Relaxed structures from a DFT study of one Y atom on free-standing monolayer 1H-MoS2 with O in place of both S atoms of one column

They can include metastable forms and reference structures, such as a clean host or a free molecule. Learned potentials proposed many of the starting structures, and made any amorphous part.

A slab (Mo27O2S52Y, net moment 1 μB), relaxed in r2SCAN+rVV10:
82
Lattice="14.2758 8.2421 0 -14.2758 8.2421 0 0 0 17" pbc="T T F"
S 7.868 8.219 6.347
S -1.538 2.732 6.408
S 4.741 2.749 6.414
S -4.761 2.768 6.368
S -9.533 5.504 6.391
S -6.334 5.511 6.381
S -3.15 5.484 6.421
S 3.133 5.455 6.433
S 6.319 5.479 6.391
S -7.922 8.249 6.39
S 1.546 8.225 6.444
S 4.702 8.224 6.388
S 11.041 8.192 6.353
S -11.155 8.253 6.439
S -4.725 8.254 6.421
S -6.327 10.99 6.413
S 3.126 10.997 6.413
S 6.316 10.994 6.367
S -4.748 13.719 6.417
S 1.564 2.655 6.483
S -0.001 5.438 6.473
S -1.581 8.235 6.457
S -3.119 11.025 6.473
S -0.035 11.014 6.483
S -1.5 13.819 6.534
S 1.539 13.794 6.47
O -0.039 0.024 7.083
Mo -7.927 6.409 7.938
Mo 7.906 6.404 7.936
Mo 12.563 9.12 7.901
Mo 6.304 9.151 7.917
Mo 9.43 9.161 7.896
Mo 4.747 11.908 7.939
Mo 7.914 11.909 7.919
Mo -3.172 3.642 7.963
Mo 0.007 3.603 8.04
Mo 3.169 3.631 8.003
Mo -11.086 6.41 7.983
Mo -4.75 6.404 7.961
Mo -1.588 6.389 8.004
Mo 1.574 6.389 8.006
Mo 4.735 6.395 7.956
Mo 11.07 6.43 7.982
Mo -9.498 9.159 7.959
Mo -6.335 9.154 7.958
Mo -3.16 9.166 8.006
Mo -0.011 9.158 8.019
Mo 3.148 9.153 7.966
Mo -7.933 11.9 7.958
Mo -4.754 11.906 7.988
Mo 1.577 11.915 8.007
Mo -12.694 9.086 8.069
Mo -1.571 11.95 8.068
Mo 0.085 14.767 8.107
S -9.49 5.483 9.509
S -6.351 5.482 9.491
S -3.188 5.465 9.529
S 3.177 5.478 9.541
S 6.334 5.495 9.503
S 9.477 5.501 9.52
O -13.7 8.039 9.542
S -11.014 8.241 9.541
S -7.913 8.231 9.504
S -4.765 8.231 9.526
S 1.59 8.235 9.55
S 4.744 8.237 9.498
S 7.869 8.245 9.471
S 10.952 8.276 9.476
S -9.493 10.979 9.526
S -6.352 10.98 9.52
S 3.186 10.983 9.521
S 6.333 10.983 9.474
S 9.47 10.984 9.467
S -1.608 2.618 9.553
S 1.608 2.686 9.59
S -0.006 5.467 9.567
S -1.594 8.225 9.566
S -3.181 11 9.571
S 0.011 10.99 9.582
S 1.643 13.713 9.575
S -1.558 13.864 9.651
Y 13.255 8.301 10.653

A slab (Mo27O2S52Y, net moment 1 μB), relaxed in r2SCAN+rVV10:
82
Lattice="14.2758 8.2421 0 -14.2758 8.2421 0 0 0 17" pbc="T T F"
S 3.21 10.942 6.347
S -1.583 2.691 6.439
S 3.176 5.448 6.411
S -9.52 5.507 6.417
S -6.368 5.504 6.414
S -3.196 5.493 6.39
S -0.014 5.473 6.389
S 6.367 5.465 6.444
S -1.619 8.239 6.38
S 1.583 8.211 6.366
S 4.79 8.198 6.389
S 7.973 8.223 6.436
S -4.799 8.259 6.421
S -3.189 11.009 6.421
S -0.03 10.973 6.369
S 6.358 10.969 6.393
S 9.511 10.967 6.416
S 1.648 13.704 6.352
S -1.612 13.78 6.409
S 1.548 2.674 6.466
S 9.553 5.518 6.474
S -11.23 8.269 6.531
S -8.001 8.264 6.472
S 11.182 8.264 6.486
S -9.534 10.943 6.48
S -6.355 10.992 6.456
O -0.015 16.431 7.084
Mo -1.6 6.41 7.937
Mo 1.576 6.395 7.937
Mo -0.009 9.137 7.918
Mo 3.186 9.122 7.917
Mo 1.614 11.824 7.897
Mo 4.763 11.881 7.937
Mo 0.081 14.553 7.903
Mo 3.156 3.646 8.003
Mo -3.196 3.674 7.96
Mo -0.021 3.674 7.98
Mo -7.947 6.409 7.988
Mo -4.774 6.416 7.958
Mo 4.762 6.388 7.965
Mo 7.943 6.406 8.007
Mo 11.138 6.441 8.041
Mo 6.357 9.141 7.958
Mo -6.371 9.16 8.005
Mo -3.185 9.163 7.961
Mo 9.534 9.165 8.006
Mo -7.939 11.891 8.017
Mo -4.754 11.909 8.004
Mo -1.584 11.91 7.963
Mo 7.923 11.9 7.96
Mo 3.159 14.61 7.981
Mo -1.532 0.943 8.069
Mo 1.433 0.928 8.102
Mo -9.578 9.144 8.065
O -0.117 0.597 9.54
S -4.774 2.769 9.528
S -1.641 2.821 9.54
S -6.346 5.489 9.521
S -3.184 5.512 9.504
S -0.016 5.519 9.507
S 3.158 5.505 9.519
S 6.335 5.496 9.55
S -4.76 8.237 9.526
S -1.586 8.237 9.49
S 1.583 8.23 9.473
S 4.757 8.227 9.499
S 7.93 8.25 9.544
S 0.014 10.947 9.467
S 3.187 10.929 9.472
S -3.153 10.984 9.529
S 6.337 10.976 9.505
S 1.621 13.584 9.478
S 4.759 13.695 9.52
S 1.567 2.804 9.571
S 4.738 2.753 9.579
S -11.242 8.199 9.648
S -7.951 8.225 9.569
S 11.136 8.286 9.592
S -6.341 10.986 9.565
S -4.746 13.739 9.568
S -1.48 13.774 9.555
Y 0.431 15.559 10.653

A slab (Mo27O2S52Y, net moment 1 μB), relaxed in r2SCAN+rVV10:
82
Lattice="14.2758 8.2421 0 -14.2758 8.2421 0 0 0 17" pbc="T T F"
S -1.575 2.827 6.329
S -6.366 5.529 6.337
S -3.185 5.553 6.32
S 6.33 10.989 6.346
S 9.492 10.993 6.328
S 4.742 2.757 6.416
S -9.542 5.522 6.368
S 0.022 5.486 6.389
S 3.171 5.467 6.404
S 6.36 5.505 6.405
S 9.573 5.531 6.427
S 1.592 8.236 6.375
S 4.768 8.229 6.374
S 7.957 8.246 6.378
S 11.152 8.221 6.371
S -7.965 8.283 6.38
S -4.767 8.3 6.355
S -1.581 8.269 6.361
S -6.34 11.035 6.396
S -3.155 11.044 6.396
S -0.008 11.012 6.382
S 3.166 10.996 6.358
S 1.545 13.794 6.419
S 1.557 2.631 6.516
S -11.203 8.269 6.462
S -1.512 13.811 6.451
O -0.034 0.023 7.03
Mo -1.571 1.034 7.858
Mo -6.361 3.685 7.888
Mo -3.233 3.725 7.869
Mo -7.939 6.432 7.913
Mo -1.592 6.43 7.908
Mo 1.591 6.415 7.95
Mo -4.772 6.452 7.888
Mo -6.351 9.188 7.929
Mo -3.168 9.188 7.923
Mo 0.007 9.168 7.926
Mo 3.181 9.162 7.92
Mo 6.356 9.167 7.921
Mo 9.542 9.189 7.921
Mo 1.593 11.9 7.933
Mo 4.757 11.914 7.909
Mo -0.037 3.674 7.967
Mo 3.164 3.657 7.964
Mo 6.346 3.679 7.962
Mo -11.103 6.41 7.968
Mo 4.76 6.412 7.951
Mo 7.955 6.434 7.956
Mo -9.533 9.17 7.974
Mo -4.744 11.934 7.964
Mo -1.562 11.932 7.97
Mo -3.114 14.681 8.003
Mo -12.775 9.041 8.116
Mo 0.053 14.704 8.055
S -4.787 2.792 9.445
S -1.698 2.847 9.442
S -6.346 5.517 9.448
S -3.206 5.54 9.444
S 4.752 2.763 9.525
S -9.493 5.488 9.485
S -0.017 5.528 9.491
S 3.166 5.497 9.519
S 6.356 5.517 9.509
S 9.537 5.523 9.527
S -7.92 8.248 9.489
S -4.761 8.264 9.467
S -1.588 8.253 9.472
S 1.595 8.257 9.485
S 4.768 8.257 9.484
S 7.956 8.28 9.487
S 11.223 8.341 9.501
S -6.339 11.002 9.508
S -3.159 10.998 9.506
S 0.018 10.98 9.497
S 3.19 10.985 9.474
S 6.347 11.008 9.459
S 1.627 13.665 9.524
O 0.412 16.069 9.536
S -11.057 8.219 9.563
S -1.534 13.752 9.563
S 1.426 2.638 9.737
Y -0.479 0.92 10.68

A slab (Mo27O2S52Y, net moment 1 μB), relaxed in r2SCAN+rVV10:
82
Lattice="14.2758 8.2421 0 -14.2758 8.2421 0 0 0 17" pbc="T T F"
Y 0.007 15.384 6.226
S 9.523 5.503 7.65
S -11.161 8.27 7.633
S 11.163 8.271 7.634
S 0.002 10.976 7.648
S -1.577 13.761 7.588
S 1.582 13.758 7.591
S -1.57 2.699 7.67
S 1.572 2.699 7.67
S -4.754 2.756 7.651
S 4.756 2.756 7.651
S -9.52 5.503 7.651
S -6.343 5.498 7.656
S -3.164 5.483 7.663
S 0.001 5.473 7.669
S 3.167 5.482 7.663
S 6.347 5.498 7.656
S -7.94 8.249 7.653
S -4.758 8.238 7.659
S -1.586 8.23 7.664
S 1.589 8.23 7.664
S 4.761 8.238 7.659
S 7.943 8.25 7.653
S -6.34 10.991 7.655
S -3.166 10.986 7.655
S 3.17 10.985 7.656
S 6.343 10.991 7.656
O 0 0.034 7.971
Mo -3.166 3.645 9.212
Mo 0.001 3.634 9.222
Mo 3.168 3.644 9.211
Mo -6.342 3.663 9.208
Mo 6.345 3.663 9.207
Mo -7.939 6.415 9.204
Mo -4.755 6.405 9.213
Mo -1.581 6.397 9.219
Mo 1.584 6.397 9.219
Mo 4.758 6.405 9.213
Mo 7.942 6.415 9.204
Mo -11.114 6.451 9.19
Mo 11.117 6.452 9.19
Mo -12.753 9.112 9.218
Mo 12.754 9.113 9.218
Mo -9.54 9.169 9.199
Mo -6.348 9.159 9.208
Mo -3.172 9.159 9.213
Mo 0.002 9.157 9.211
Mo 3.176 9.158 9.214
Mo 6.351 9.159 9.209
Mo 9.543 9.169 9.199
Mo -4.748 11.912 9.203
Mo -1.57 11.897 9.206
Mo 1.574 11.896 9.207
Mo 4.751 11.912 9.204
Mo 0.003 14.743 9.21
O 0.001 0.011 10.308
S -1.555 13.778 10.736
S 1.559 13.777 10.737
S -4.755 2.744 10.762
S -1.576 2.69 10.768
S 1.579 2.69 10.767
S -9.536 5.512 10.751
S -6.352 5.496 10.761
S -3.17 5.478 10.769
S 0.001 5.474 10.774
S 3.172 5.478 10.768
S 6.355 5.496 10.761
S 9.54 5.512 10.751
S -7.949 8.25 10.755
S -4.761 8.241 10.765
S -1.585 8.239 10.766
S 1.588 8.239 10.767
S 4.764 8.24 10.766
S 7.952 8.249 10.756
S -11.151 8.255 10.759
S 11.153 8.255 10.759
S -9.518 10.986 10.761
S -6.338 10.995 10.758
S -3.163 11 10.761
S 0.001 10.991 10.763
S 3.167 10.999 10.763
S 6.341 10.994 10.759
